Relaxed point defects in Al2Zn3S6 (C2)

Each is one defect in a periodic cell, named by the atoms that it adds and removes. Nearby atoms may have rearranged, and its site needn't be the most stable one. Unless it was free, the lattice is the bulk crystal's, which may come from another functional.

S in place of one Zn atom (Al10S31Zn14, charge +1, atomic moments summing to 0.7 μB), loosely relaxed in r2SCAN:
55
Lattice="-2.7081 7.8347 5.3212 2.7081 7.8347 -5.3212 -10.7423 0 -5.3466" pbc="T T T"
S -8.044 5.741 -8.018
Al -8.04 10.426 -8.013
S -6.715 6.807 -6.794
S -9.394 9.128 -6.746
S -3.976 9.092 -6.714
S -9.534 3.74 -6.641
Zn -8.008 2.529 -5.385
Zn -5.3 5.212 -5.384
Al -2.671 7.827 -5.331
Al -8.138 7.916 -5.322
Zn -5.343 10.389 -5.343
Zn -8.007 13.098 -5.297
S -9.406 6.593 -4.084
S -4.085 6.626 -4.074
S -9.393 1.29 -3.957
S -6.684 3.913 -4.002
S -6.674 9.014 -3.998
S -1.367 9.098 -3.951
S -9.255 11.565 -4.046
S -6.699 14.448 -3.984
S -1.331 3.873 -3.897
S 1.368 6.817 -3.87
S -3.987 11.726 -3.938
Al -5.371 2.54 -2.708
Zn -8.041 5.382 -2.695
Zn -2.735 5.374 -2.672
Al -8.011 10.295 -2.697
Zn -5.31 13.205 -2.657
Al -2.681 10.384 -2.641
S -9.395 3.902 -1.422
S -4.068 3.89 -1.415
S -1.342 6.615 -1.351
S -9.352 9.04 -1.395
S -4.007 9.083 -1.378
S -6.705 11.695 -1.44
S -1.383 1.187 -1.346
S -12.086 6.591 -1.277
S -6.688 6.626 -1.346
S -1.367 11.75 -1.343
S -3.961 14.469 -1.269
Al -13.363 7.916 -0.057
Zn -2.709 2.572 0.001
Zn -5.38 5.301 -0.022
Zn -0.04 5.264 -0.028
Al -8.054 7.78 -0.009
Al -2.702 7.788 -0.016
Zn -5.371 10.361 -0.001
Zn -0.035 10.358 0.031
Zn -2.746 13.058 0.039
S -4.071 6.624 1.309
S -1.374 3.914 1.41
S -1.401 9.047 1.372
S -6.747 9.076 1.354
Zn -2.722 5.398 2.678
Al -2.741 10.297 2.678

S in place of one Al atom (Al9S31Zn15, charge +3), loosely relaxed in r2SCAN:
55
Lattice="-2.7081 7.8347 5.3212 2.7081 7.8347 -5.3212 -10.7423 0 -5.3466" pbc="T T T"
Zn -7.906 5.311 -7.901
Al -8.145 10.384 -7.94
S -9.413 3.908 -6.736
S -9.406 9.04 -6.708
S -4.022 9.081 -6.719
S -6.675 6.676 -6.64
Zn -7.936 2.577 -5.46
Zn -5.357 5.306 -5.322
Al -8.064 7.81 -5.293
Al -2.73 7.802 -5.323
Zn -5.335 10.38 -5.323
Zn -7.908 13.047 -5.211
S -9.48 1.164 -4.067
S 1.452 6.826 -4.124
S -6.712 3.856 -3.959
S -9.438 6.62 -3.982
S -4.064 6.621 -3.988
S -6.731 9.103 -3.983
S -9.391 11.738 -3.974
S -6.717 14.511 -4.011
S -1.291 3.874 -3.913
S -1.391 9.041 -3.918
S -4.001 11.753 -3.947
Al -5.372 2.508 -2.676
Zn -8.029 5.367 -2.695
Zn -2.71 5.366 -2.658
Al -8.026 10.375 -2.678
Al -2.716 10.377 -2.675
Zn -5.367 13.21 -2.67
S -9.449 3.878 -1.442
S -4.028 3.858 -1.393
S -6.674 6.621 -1.368
S -1.297 6.618 -1.374
S -9.354 9.048 -1.426
S -4.009 9.104 -1.37
S -1.352 11.741 -1.379
S -6.744 11.752 -1.403
S -1.248 1.156 -1.271
S -4.018 14.521 -1.338
S -12.187 6.831 -1.223
Al -2.674 7.807 -0.068
Zn -2.827 13.06 -0.133
Zn -5.387 5.306 -0.027
Zn 0.001 5.362 0
Al -8.014 7.799 -0.034
Zn -5.41 10.375 -0.03
Zn 0.001 10.364 -0.004
Zn -2.824 2.584 0.125
S -4.062 6.676 1.287
S -1.333 3.907 1.383
S -1.331 9.033 1.35
S -6.727 9.079 1.365
Zn -2.832 5.313 2.552
Al -2.584 10.387 2.577
S -2.71 7.84 5.312

S in place of one Al atom (Al9S31Zn15, charge +1), loosely relaxed in r2SCAN:
55
Lattice="-2.7081 7.8347 5.3212 2.7081 7.8347 -5.3212 -10.7423 0 -5.3466" pbc="T T T"
Al -7.999 10.376 -7.967
Zn -7.983 5.268 -7.9
S -9.444 3.856 -6.721
S -9.363 9.082 -6.718
S -3.976 9.124 -6.684
S -6.698 6.626 -6.64
Zn -8.041 2.541 -5.288
Zn -5.344 5.316 -5.319
Al -8.068 7.813 -5.323
Al -2.666 7.825 -5.338
Zn -5.364 10.402 -5.324
Zn -7.99 13.098 -5.225
S 1.44 6.592 -4.097
S -1.308 3.945 -3.973
S -9.444 6.64 -4.003
S -4.044 6.669 -4.021
S -6.746 9.096 -3.974
S -1.338 9.085 -3.972
S -6.729 14.497 -3.984
S -6.689 3.938 -3.939
S -9.392 11.71 -3.946
S -3.999 11.74 -3.94
S -9.202 1.282 -3.733
Al -5.372 2.569 -2.676
Zn -8.044 5.41 -2.671
Zn -2.693 5.411 -2.683
Al -8.057 10.358 -2.658
Al -2.687 10.355 -2.695
Zn -5.367 13.201 -2.672
S -1.527 1.272 -1.601
S -4.049 3.936 -1.414
S -9.438 3.955 -1.381
S -1.295 6.642 -1.351
S -9.405 9.087 -1.376
S -3.998 9.094 -1.375
S -6.746 11.741 -1.41
S -1.35 11.706 -1.411
S -4.005 14.5 -1.36
S -12.18 6.588 -1.267
S -6.696 6.668 -1.33
Zn -2.704 2.539 -0.056
Zn -2.749 13.09 -0.122
Zn -5.398 5.312 -0.03
Zn 0.004 5.323 -0.007
Al -8.076 7.824 -0.015
Al -2.673 7.811 -0.031
Zn -5.386 10.396 -0.027
Zn 0.002 10.35 -0.004
S 0.002 15.515 -0.014
S -4.04 6.62 1.289
S -6.77 9.121 1.335
S -1.292 3.856 1.363
S -1.378 9.083 1.364
Zn -2.754 5.258 2.544
Al -2.739 10.375 2.616

S in place of one Al atom (Al9S31Zn15, charge +2, atomic moments summing to 0.7 μB), loosely relaxed in r2SCAN:
55
Lattice="-2.7081 7.8347 5.3212 2.7081 7.8347 -5.3212 -10.7423 0 -5.3466" pbc="T T T"
Zn -7.968 5.307 -7.935
Al -8.011 10.455 -7.92
S -9.426 3.883 -6.738
S -6.696 6.646 -6.661
S -9.344 9.081 -6.745
S -3.989 9.128 -6.681
Zn -7.986 2.617 -5.32
Zn -5.348 5.32 -5.329
Zn -10.734 5.352 -5.349
Al -8.061 7.817 -5.326
Al -2.706 7.801 -5.333
Zn -5.361 10.418 -5.306
Zn -8.012 13.134 -5.203
S 1.38 6.671 -4.218
S -9.434 6.64 -4.003
S -4.051 6.632 -3.997
S -1.359 9.049 -3.96
S -6.751 9.109 -3.981
S -9.416 11.729 -3.976
S -6.751 14.532 -3.985
S -6.66 3.944 -3.923
S -1.309 3.858 -3.924
S -3.991 11.75 -3.944
S -9.172 1.413 -3.717
Al -5.363 2.551 -2.667
Zn -8.036 5.416 -2.667
Zn -2.691 5.391 -2.667
Al -2.702 10.346 -2.697
Al -8.066 10.369 -2.67
Zn -5.408 13.197 -2.691
S -1.317 1.09 -1.391
S -4 3.866 -1.383
S -1.282 6.635 -1.368
S -9.397 9.106 -1.366
S -4.003 9.09 -1.375
S -6.754 11.734 -1.402
S -1.358 11.692 -1.407
S -4.045 14.467 -1.352
S -9.446 4.004 -1.344
S -12.267 6.656 -1.345
S -6.689 6.66 -1.333
Al -2.67 7.801 -0.058
Zn -2.821 13.01 -0.147
S -0.056 15.552 -0.101
Zn -2.72 2.521 0.043
Zn -5.394 5.304 -0.035
Al -8.062 7.82 -0.012
Zn 0.013 10.333 -0.033
Zn -5.419 10.358 -0.031
S -4.051 6.64 1.27
S -1.289 3.869 1.365
S -1.342 9.041 1.351
S -6.755 9.087 1.373
Zn -2.814 5.243 2.508
Al -2.628 10.353 2.606

Zn in place of one S atom (Al10S29Zn16, charge +2), loosely relaxed in r2SCAN:
55
Lattice="-2.7081 7.8347 5.3212 2.7081 7.8347 -5.3212 -10.7423 0 -5.3466" pbc="T T T"
Zn -8.028 5.466 -8.004
Al -8.027 10.245 -8.023
S -9.379 3.896 -6.759
S -3.992 9.035 -6.719
S -9.413 9.074 -6.697
S -6.746 11.641 -6.732
S -6.927 6.615 -6.391
Zn -8.007 13.11 -5.358
Zn -8.088 2.53 -5.328
Zn -5.366 5.367 -5.285
Al -2.654 7.791 -5.344
Zn -5.344 10.286 -5.314
Al -8.307 7.834 -5.095
S 1.438 6.64 -4.127
S -6.71 14.446 -4.055
S -9.374 1.165 -4.001
S -6.675 3.83 -3.968
S -4.02 6.656 -3.987
S -1.328 9.062 -3.978
S -4.003 11.722 -3.99
S -9.388 11.796 -3.954
S -6.781 9.102 -3.923
Zn -10.208 7.556 -3.246
Al -5.343 2.463 -2.678
Zn -2.658 5.349 -2.716
Al -2.655 10.382 -2.727
Al -8.021 10.478 -2.692
Zn -5.34 13.203 -2.681
Zn -7.835 5.046 -2.415
S -11.924 6.615 -1.523
S -1.259 1.219 -1.445
S -4.012 3.857 -1.441
S -6.666 6.635 -1.396
S -1.259 6.647 -1.375
S -9.362 9.102 -1.423
S -3.977 9.123 -1.402
S -6.753 11.802 -1.375
S -1.35 11.762 -1.447
S -3.994 14.491 -1.369
Zn -0.236 5.056 -0.202
Zn -2.689 2.462 -0.065
Al -13.359 7.808 -0.14
Al -2.692 7.799 -0.089
Zn 0.04 10.488 -0.077
Zn -2.676 13.178 -0.063
Zn -5.337 5.266 -0.049
Al -8.032 7.773 -0.024
Zn -5.365 10.418 -0.043
S -4.018 6.62 1.253
S -6.726 9.079 1.293
S -1.321 9.103 1.29
S -3.967 11.741 1.339
S -1.316 3.811 1.379
Zn -2.691 5.328 2.576
Al -2.68 10.385 2.624

Zn in place of one S atom (Al10S29Zn16, charge +4), loosely relaxed in r2SCAN:
55
Lattice="-2.7081 7.8347 5.3212 2.7081 7.8347 -5.3212 -10.7423 0 -5.3466" pbc="T T T"
Al -8.97 9.379 -8.692
Zn -8.136 5.471 -8.017
Zn -5.397 7.906 -7.998
S -9.447 4.02 -6.769
S -6.731 6.66 -6.589
S -3.988 9.222 -6.639
S -9.177 9.429 -6.522
Zn -8.063 2.723 -5.442
Zn -5.269 5.322 -5.265
Al -2.592 7.83 -5.271
Al -8.137 7.908 -5.278
Zn -8.344 13.351 -5.116
Zn -5.118 10.154 -4.854
S -9.47 1.289 -4.144
S 1.451 6.983 -4.056
S -6.748 3.977 -3.957
S -1.311 4.038 -3.953
S -9.462 6.655 -4.005
S -4.053 6.762 -3.993
S -6.685 14.451 -4.001
S -6.816 9.118 -3.86
S -1.316 9.201 -3.949
S -9.447 11.809 -3.886
S -3.941 11.797 -3.854
Zn -7.802 5.718 -2.868
Al -5.353 2.685 -2.72
Zn -2.651 5.509 -2.646
Al -8.094 10.482 -2.594
Al -2.626 10.445 -2.538
Zn -5.3 13.199 -2.541
S -1.299 1.311 -1.462
S -4.086 4.03 -1.453
S -11.931 6.541 -1.547
S -9.434 9.152 -1.37
S -3.967 14.617 -1.366
S -1.271 6.703 -1.295
S -3.97 9.121 -1.328
S -6.721 11.79 -1.349
S -1.36 11.859 -1.29
S -6.718 6.665 -1.204
Zn -2.786 2.645 -0.188
Zn -0.059 5.286 0.028
Zn -5.316 5.366 0.049
Al -2.666 7.828 0.043
Al -8.066 7.964 -0.019
Zn -5.318 10.426 0.024
Zn -2.744 13.299 0.016
Zn -0.114 10.457 0.054
S -1.37 3.714 1.312
S -4.009 6.638 1.377
S -1.369 9.132 1.415
S -6.766 9.168 1.386
Zn -2.675 5.223 2.567
Al -2.707 10.481 2.595
Al -2.572 7.798 4.967

Zn in place of one S atom (Al10S29Zn16, charge -2), loosely relaxed in r2SCAN:
55
Lattice="-2.7081 7.8347 5.3212 2.7081 7.8347 -5.3212 -10.7423 0 -5.3466" pbc="T T T"
Zn -6.504 8.791 -9.089
Zn -8.159 5.351 -7.992
Al -7.887 10.255 -7.881
S -6.73 6.706 -6.756
S -9.392 3.829 -6.689
S -3.957 9.161 -6.729
S -9.475 9.172 -6.592
Zn -5.354 5.43 -5.408
Al -8.097 7.864 -5.386
Al -2.635 7.861 -5.379
Zn -5.378 10.464 -5.424
Zn -8.111 13.276 -5.355
Zn -10.717 5.244 -5.331
Al -10.658 15.494 -5.253
Zn -7.965 2.318 -5.155
S -9.397 6.628 -4.056
S -3.987 6.684 -4.06
S -6.7 9.126 -4.06
S -6.574 4.061 -3.991
S 1.208 6.502 -4.044
S -1.356 9.107 -3.979
S -4.005 11.736 -3.954
S -6.761 14.571 -4.011
S -1.36 3.841 -3.907
S -9.385 11.798 -3.944
Al -8.008 10.421 -2.762
Al -5.379 2.628 -2.738
Zn -8.061 5.362 -2.701
Zn -2.692 5.376 -2.678
Al -2.698 10.362 -2.685
Zn -5.384 13.252 -2.734
S -12.159 6.529 -1.487
S -9.287 9.12 -1.53
S -4.026 3.892 -1.385
S -4.013 9.078 -1.377
S -1.407 11.704 -1.414
S -6.718 11.776 -1.447
S -4.018 14.474 -1.37
S -1.298 1.182 -1.327
S -9.447 4.056 -1.313
S -6.718 6.639 -1.331
S -1.338 6.598 -1.294
Al -8.111 7.867 -0.079
Zn -2.599 2.525 0.004
Zn -5.39 5.306 -0.041
Al -2.702 7.793 0.008
Zn -5.399 10.397 -0.033
Zn -2.782 13.064 -0.035
Zn -0.063 10.432 0.096
S -4.066 6.589 1.297
S -6.794 9.125 1.307
S -1.247 3.804 1.392
S -1.436 9.091 1.386
Zn -2.682 5.227 2.549
Al -2.721 10.344 2.742

Zn in place of one S atom (Al10S29Zn16, charge -4), loosely relaxed in r2SCAN:
55
Lattice="-2.7081 7.8347 5.3212 2.7081 7.8347 -5.3212 -10.7423 0 -5.3466" pbc="T T T"
Zn -7.997 5.262 -8.062
Al -8.083 10.455 -7.993
S -9.268 9.015 -6.855
S -6.593 6.567 -6.841
S -3.989 9.114 -6.754
S -9.435 3.923 -6.74
Zn -5.396 5.192 -5.509
Al -2.736 7.799 -5.376
Zn -5.433 10.43 -5.429
Zn -8.025 13.05 -5.379
Zn -8.119 2.662 -5.272
Al -8.114 7.457 -5.271
Zn -10.35 6.111 -5.223
Al 2.647 7.82 -5.243
Zn -10.027 9.249 -4.659
S -4.121 6.576 -4.13
S -6.584 9.023 -4.108
S -9.462 1.295 -3.98
S 1.286 6.552 -4.011
S -1.44 9.085 -4.011
S -9.367 11.648 -4.034
S -4.015 11.716 -3.971
S -6.712 14.391 -4.008
S -1.39 3.914 -3.93
S -6.696 3.978 -3.918
Zn -7.992 6.023 -3.069
Zn -10.011 7.264 -3.137
Al -8.203 10.025 -2.932
Al -5.395 2.603 -2.688
Zn -2.763 5.417 -2.707
Al -2.695 10.401 -2.662
Zn -5.441 13.063 -2.647
S -9.386 3.954 -1.497
S -6.806 11.54 -1.503
S -4.065 3.92 -1.378
S -1.451 6.672 -1.383
S -4.064 9.107 -1.415
S -1.379 11.691 -1.432
S -1.362 1.272 -1.308
S -4.09 14.389 -1.326
S -12.16 6.623 -1.247
S -6.599 6.703 -1.212
S -9.351 9.141 -1.132
Zn -2.672 13.05 -0.078
Al -2.767 7.814 -0.038
Zn -5.426 10.376 -0.029
Zn -2.675 2.602 0.094
Zn -5.372 5.314 0.067
Al -8.017 7.773 0.089
S -1.308 3.97 1.34
S -1.622 9.229 1.279
S -4.04 6.625 1.364
S -6.729 9.11 1.444
Zn -2.682 5.292 2.674
Al -2.759 10.437 2.723

Zn in place of one S atom (Al10S29Zn16, charge +3, atomic moments summing to 0.4 μB), loosely relaxed in r2SCAN:
55
Lattice="-2.7081 7.8347 5.3212 2.7081 7.8347 -5.3212 -10.7423 0 -5.3466" pbc="T T T"
Zn -8.057 5.422 -8.037
Al -8.017 10.287 -8.046
S -9.386 3.865 -6.772
S -3.977 9.032 -6.726
S -9.408 9.092 -6.726
S -6.73 11.645 -6.727
S -6.88 6.56 -6.456
Zn -10.678 10.532 -5.45
Zn -8.094 2.552 -5.301
Zn -5.328 5.335 -5.291
Al -2.652 7.778 -5.342
Al -8.096 7.969 -5.28
Zn -5.279 10.313 -5.322
Zn -7.958 13.104 -5.337
S 1.385 6.637 -4.084
S -9.38 1.173 -3.994
S -6.654 3.827 -3.968
S -4.031 6.651 -3.988
S -1.334 9.048 -3.97
S -3.988 11.738 -3.981
S -9.365 11.785 -3.968
S -6.712 14.46 -4.032
S -6.724 9.109 -3.917
Zn -10.608 7.819 -2.851
Zn -2.663 5.326 -2.751
Al -5.318 2.449 -2.683
Al -2.652 10.378 -2.729
Al -8.001 10.486 -2.706
Zn -5.334 13.206 -2.671
Zn -7.754 4.996 -2.349
S -1.276 1.213 -1.436
S -4.007 3.855 -1.437
S -12.011 6.57 -1.444
S -6.637 6.648 -1.4
S -1.248 6.637 -1.415
S -9.327 9.117 -1.39
S -3.971 9.099 -1.428
S -6.73 11.779 -1.382
S -1.357 11.768 -1.448
S -3.986 14.498 -1.376
Zn -0.315 4.976 -0.295
Zn -2.716 2.447 -0.056
Al -2.701 7.756 -0.135
Zn -5.35 10.376 -0.065
Zn -2.691 13.177 -0.065
Zn -5.324 5.262 -0.047
Al -7.996 7.734 0.008
S -4.023 6.638 1.247
S -1.338 9.126 1.238
S -6.7 9.06 1.295
S -3.973 11.717 1.316
S -1.326 3.819 1.367
Zn -2.731 5.311 2.541
Al -2.711 10.376 2.618
Al -2.681 7.822 5.266

Zn in place of one S atom (Al10S29Zn16, charge +1, atomic moments summing to 0.5 μB), relaxed in r2SCAN:
55
Lattice="-2.7081 7.8347 5.3212 2.7081 7.8347 -5.3212 -10.7423 0 -5.3466" pbc="T T T"
Al -8.053 10.292 -8.051
Zn -8.045 5.427 -7.956
S -9.392 3.919 -6.691
S -3.976 9.037 -6.719
S -9.417 9.085 -6.75
S -6.757 11.636 -6.749
S -6.874 6.636 -6.413
Zn -8.062 2.513 -5.37
Zn -10.699 10.45 -5.399
Zn -5.299 10.372 -5.373
Zn -8.029 13.087 -5.378
Al -2.648 7.78 -5.337
Zn -5.366 5.351 -5.248
Al -8.172 8 -5.189
Zn -10.622 5.299 -5.075
S 1.417 6.617 -4.081
S -6.731 14.432 -4.059
S -9.392 1.186 -4.011
S -6.739 3.862 -3.974
S -3.961 6.609 -3.956
S -1.33 9.058 -3.98
S -3.983 11.743 -3.983
S -6.672 9.163 -3.936
S -9.386 11.773 -3.936
Zn -10.048 7.419 -3.401
Zn -8.307 5.292 -2.819
Al -5.387 2.501 -2.707
Al -8.009 10.447 -2.695
Al -2.654 10.375 -2.724
Zn -5.359 13.197 -2.683
Zn -2.569 5.335 -2.634
S -4.038 3.86 -1.451
S -6.827 6.542 -1.496
S -11.994 6.592 -1.483
S -9.372 9.039 -1.485
S -1.267 1.206 -1.431
S -3.949 9.099 -1.388
S -1.359 11.736 -1.423
S -6.748 11.776 -1.36
S -3.993 14.469 -1.361
S -1.188 6.563 -1.219
Zn -2.692 2.483 -0.075
Zn -5.403 5.302 -0.133
Al -8.058 7.734 -0.069
Al -13.384 7.786 -0.106
Al -2.655 7.776 -0.058
Zn -5.349 10.382 -0.025
Zn -2.678 13.153 -0.039
S -4.059 6.609 1.223
S -6.785 9.076 1.265
S -1.294 9.07 1.332
S -1.353 3.81 1.364
S -3.945 11.702 1.368
Zn -2.727 5.317 2.574
Al -2.645 10.381 2.686

Zn in place of one S atom (Al10S29Zn16, charge -1, atomic moments summing to 0.5 μB), loosely relaxed in r2SCAN:
55
Lattice="-2.7081 7.8347 5.3212 2.7081 7.8347 -5.3212 -10.7423 0 -5.3466" pbc="T T T"
Zn -6.509 8.847 -8.958
Zn -8.108 5.377 -8.015
Al -7.968 10.298 -7.797
S -9.392 3.861 -6.736
S -6.72 6.707 -6.731
S -3.994 9.155 -6.729
S -9.499 9.139 -6.579
Zn -8.137 2.211 -5.396
Zn -5.397 5.354 -5.377
Al -2.693 7.843 -5.356
Al -8.098 7.852 -5.357
Zn -5.375 10.456 -5.37
Zn -10.735 5.237 -5.324
Zn -8.083 13.251 -5.335
S -9.389 6.59 -4.05
S 1.354 6.624 -4.082
S -6.684 3.901 -4.04
S -4.047 6.65 -4.041
S -6.706 9.108 -4.026
S -1.388 9.099 -3.972
S -6.748 14.588 -4.019
S -1.334 3.913 -3.943
S -4.001 11.748 -3.936
S -9.376 11.782 -3.945
Al -5.378 2.588 -2.743
Zn -8.045 5.315 -2.711
Zn -2.712 5.378 -2.668
Al -8.012 10.411 -2.743
Al -2.696 10.378 -2.662
Zn -5.378 13.265 -2.72
S -12.067 6.551 -1.504
S -9.283 9.061 -1.527
S -6.728 11.784 -1.451
S -4.038 3.869 -1.399
S -6.691 6.598 -1.352
S -4.012 9.086 -1.37
S -1.396 11.732 -1.395
S -4.035 14.508 -1.351
S -1.269 1.226 -1.34
S -9.441 4.03 -1.293
S -1.339 6.59 -1.292
Al -13.275 7.763 -0.068
Al -8.05 7.835 -0.083
Zn -2.636 2.511 0.011
Zn -5.364 5.295 -0.03
Al -2.701 7.798 0.006
Zn -5.384 10.426 -0.042
Zn -2.717 13.172 -0.025
Zn -0.073 10.436 0.097
S -4.058 6.598 1.311
S -6.752 9.117 1.304
S -1.269 3.794 1.413
S -1.436 9.098 1.392
Zn -2.684 5.258 2.578
Al -2.733 10.394 2.684

Zn in place of one S atom (Al10S29Zn16, charge -3, atomic moments summing to 0.5 μB), loosely relaxed in r2SCAN:
55
Lattice="-2.7081 7.8347 5.3212 2.7081 7.8347 -5.3212 -10.7423 0 -5.3466" pbc="T T T"
Zn -8.024 5.262 -8.069
Al -8.058 10.446 -8.036
S -9.297 9.059 -6.868
S -9.444 3.914 -6.752
S -6.698 6.553 -6.738
S -4.007 9.102 -6.742
Zn -5.411 5.214 -5.443
Zn -10.404 5.934 -5.377
Al -2.727 7.804 -5.365
Zn -5.424 10.422 -5.411
Zn -8.019 13.06 -5.393
Zn -8.106 2.642 -5.288
Al -8.196 7.593 -5.3
Al 2.696 7.803 -5.297
Zn -10.069 9.429 -4.687
S -4.117 6.592 -4.107
S -6.632 9.028 -4.091
S -9.435 1.267 -3.992
S 1.328 6.555 -4.047
S -1.432 9.088 -3.997
S -9.342 11.642 -3.999
S -4.026 11.707 -3.952
S -6.737 14.396 -3.995
S -1.383 3.92 -3.933
S -6.723 3.972 -3.901
Zn -9.799 7.312 -3.452
Zn -8.024 5.875 -2.895
Al -8.119 10.123 -2.826
Al -5.408 2.597 -2.667
Zn -2.779 5.39 -2.695
Al -2.691 10.396 -2.644
Zn -5.43 13.091 -2.642
S -9.383 3.946 -1.497
S -6.805 11.587 -1.458
S -4.075 3.907 -1.364
S -1.47 6.685 -1.404
S -4.072 9.105 -1.405
S -1.36 11.673 -1.412
S -1.364 1.257 -1.308
S -12.099 6.611 -1.313
S -4.081 14.404 -1.322
S -6.604 6.699 -1.182
S -9.361 9.118 -1.18
Zn -2.664 13.054 -0.09
Al -2.78 7.811 -0.03
Zn -5.415 10.377 -0.013
Zn -2.671 2.591 0.096
Zn -5.371 5.301 0.083
Al -8.036 7.783 0.101
S -1.283 3.98 1.321
S -1.611 9.174 1.326
S -4.044 6.618 1.375
S -6.748 9.121 1.442
Zn -2.686 5.274 2.67
Al -2.783 10.422 2.714

Zn in place of one Al atom (Al9S30Zn16, charge -1), relaxed in r2SCAN:
55
Lattice="-2.7081 7.8347 5.3212 2.7081 7.8347 -5.3212 -10.7423 0 -5.3466" pbc="T T T"
Zn -8.041 5.377 -8.001
Zn -8.035 10.337 -8.015
S -9.419 3.909 -6.741
S -9.406 9.037 -6.682
S -3.981 9.096 -6.69
S -6.693 6.636 -6.649
Zn -10.7 10.353 -5.353
Zn -5.388 10.405 -5.351
Zn -8.015 13.133 -5.364
Zn -8.084 2.519 -5.346
Zn -5.386 5.311 -5.331
Al -8.089 7.818 -5.344
Al -2.668 7.809 -5.338
S -9.377 1.193 -4.025
S -6.703 3.892 -3.955
S -9.417 6.609 -4.012
S -4.037 6.628 -4.022
S 1.357 6.633 -4.017
S -6.738 9.084 -3.976
S -1.362 9.09 -3.977
S -6.706 14.469 -4.016
S -1.315 3.9 -3.936
S -9.376 11.741 -3.949
S -3.994 11.73 -3.942
Al -5.386 2.538 -2.689
Zn -2.692 5.371 -2.658
Al -8.052 10.38 -2.698
Al -2.664 10.383 -2.673
Zn -5.359 13.204 -2.673
Zn -8.084 5.351 -2.647
S -1.317 1.253 -1.37
S -9.402 3.913 -1.379
S -4.061 3.887 -1.414
S -12.08 6.598 -1.361
S -9.364 9.101 -1.395
S -3.994 9.105 -1.376
S -6.743 11.737 -1.407
S -1.355 11.722 -1.387
S -6.689 6.642 -1.347
S -1.34 6.641 -1.33
S -4.003 14.462 -1.324
Zn -2.668 2.575 0.006
Zn -5.38 5.308 -0.026
Zn -0.035 5.307 0.024
Al -13.411 7.811 -0.037
Al -8.066 7.808 -0.032
Al -2.697 7.812 -0.001
Zn -5.379 10.394 -0.016
Zn -2.668 13.142 -0.001
S -1.358 3.916 1.347
S -4.065 6.627 1.307
S -6.757 9.098 1.338
S -1.393 9.106 1.36
Zn -2.679 5.337 2.621
Al -2.705 10.379 2.669

Al in place of one S atom (Al11S29Zn15, charge +1), loosely relaxed in r2SCAN:
55
Lattice="-2.7081 7.8347 5.3212 2.7081 7.8347 -5.3212 -10.7423 0 -5.3466" pbc="T T T"
Zn -8.125 5.383 -8.13
Al -5.82 8.346 -8.063
Al -7.775 10.189 -7.839
S -9.424 3.913 -6.832
S -6.707 6.648 -6.676
S -9.385 9.078 -6.684
S -4.038 9.186 -6.667
Zn -8.71 1.903 -5.603
Zn -10.732 5.24 -5.357
Zn -8.153 13.192 -5.4
Zn -5.393 5.207 -5.261
Al -2.71 7.791 -5.273
Al -8.12 7.863 -5.288
Zn -5.428 10.517 -5.22
S 1.563 6.845 -4.191
S -1.309 4.045 -4.064
S -6.814 3.831 -3.996
S -9.405 6.58 -4.043
S -4.112 6.627 -3.998
S -1.429 9.139 -3.987
S -9.394 11.772 -3.994
S -6.956 14.695 -3.951
S -6.748 9.105 -3.948
S -4.058 11.827 -3.878
Al -5.376 2.661 -2.738
Zn -8.03 5.363 -2.683
Zn -2.701 5.38 -2.656
Al -8.099 10.416 -2.697
Al -2.721 10.416 -2.644
Zn -5.45 13.294 -2.602
S -1.362 1.277 -1.585
S -11.996 6.536 -1.615
S -4.057 3.899 -1.374
S -9.412 9.129 -1.442
S -4.02 9.085 -1.38
S -6.771 11.766 -1.419
S -1.352 11.755 -1.419
S -4.055 14.584 -1.359
S -9.41 3.993 -1.304
S -1.307 6.604 -1.325
S -6.799 6.632 -1.228
Al -13.232 7.948 -0.388
Zn -2.588 13.317 -0.087
Zn -2.618 2.469 -0.043
Zn -5.379 5.339 0.004
Al -2.675 7.8 -0.021
Al -8.134 7.952 -0.039
Zn -5.353 10.423 -0.035
Zn -0.021 10.397 -0.026
S -3.964 6.541 1.301
S -1.403 9.14 1.324
S -6.78 9.152 1.335
S -1.103 3.63 1.365
Zn -2.579 5.151 2.512
Al -2.756 10.484 2.526

Al in place of one S atom (Al11S29Zn15, charge +3), loosely relaxed in r2SCAN:
55
Lattice="-2.7081 7.8347 5.3212 2.7081 7.8347 -5.3212 -10.7423 0 -5.3466" pbc="T T T"
Zn -8.043 5.487 -7.993
Al -8.033 10.245 -8.013
S -9.385 3.889 -6.764
S -4.004 9.037 -6.708
S -9.431 9.075 -6.69
S -6.752 11.639 -6.723
S -6.989 6.604 -6.33
Zn -10.675 10.55 -5.458
Zn -7.968 13.116 -5.352
Zn -8.111 2.574 -5.292
Zn -5.371 5.384 -5.271
Al -2.666 7.789 -5.335
Zn -5.345 10.284 -5.299
Al -8.327 7.887 -5.071
S 1.452 6.645 -4.146
S -9.374 1.173 -3.992
S -6.661 3.824 -3.96
S -4.04 6.673 -3.971
S -1.344 9.05 -3.957
S -4.008 11.731 -3.989
S -9.392 11.835 -3.962
S -6.725 14.467 -4.036
S -6.794 9.112 -3.895
Al -10.389 7.773 -3.073
Al -5.34 2.447 -2.667
Zn -2.684 5.346 -2.724
Al -2.651 10.4 -2.726
Al -8.009 10.535 -2.708
Zn -5.34 13.209 -2.675
Zn -7.773 4.982 -2.347
S -11.908 6.635 -1.559
S -1.278 1.228 -1.452
S -4.015 3.85 -1.43
S -6.664 6.647 -1.405
S -1.257 6.647 -1.386
S -9.371 9.136 -1.422
S -3.973 9.147 -1.396
S -6.761 11.824 -1.363
S -1.354 11.797 -1.444
S -4.002 14.505 -1.371
Zn -0.316 4.981 -0.275
Al -2.72 7.774 -0.125
Al -13.373 7.855 -0.136
Zn -2.7 13.194 -0.056
Zn -2.723 2.441 -0.049
Zn -5.34 5.266 -0.048
Al -8.019 7.745 -0.003
Zn -5.379 10.423 -0.043
S -4.031 6.639 1.253
S -6.732 9.075 1.283
S -1.32 9.13 1.273
S -3.978 11.742 1.34
S -1.32 3.797 1.373
Zn -2.709 5.313 2.524
Al -2.706 10.405 2.636
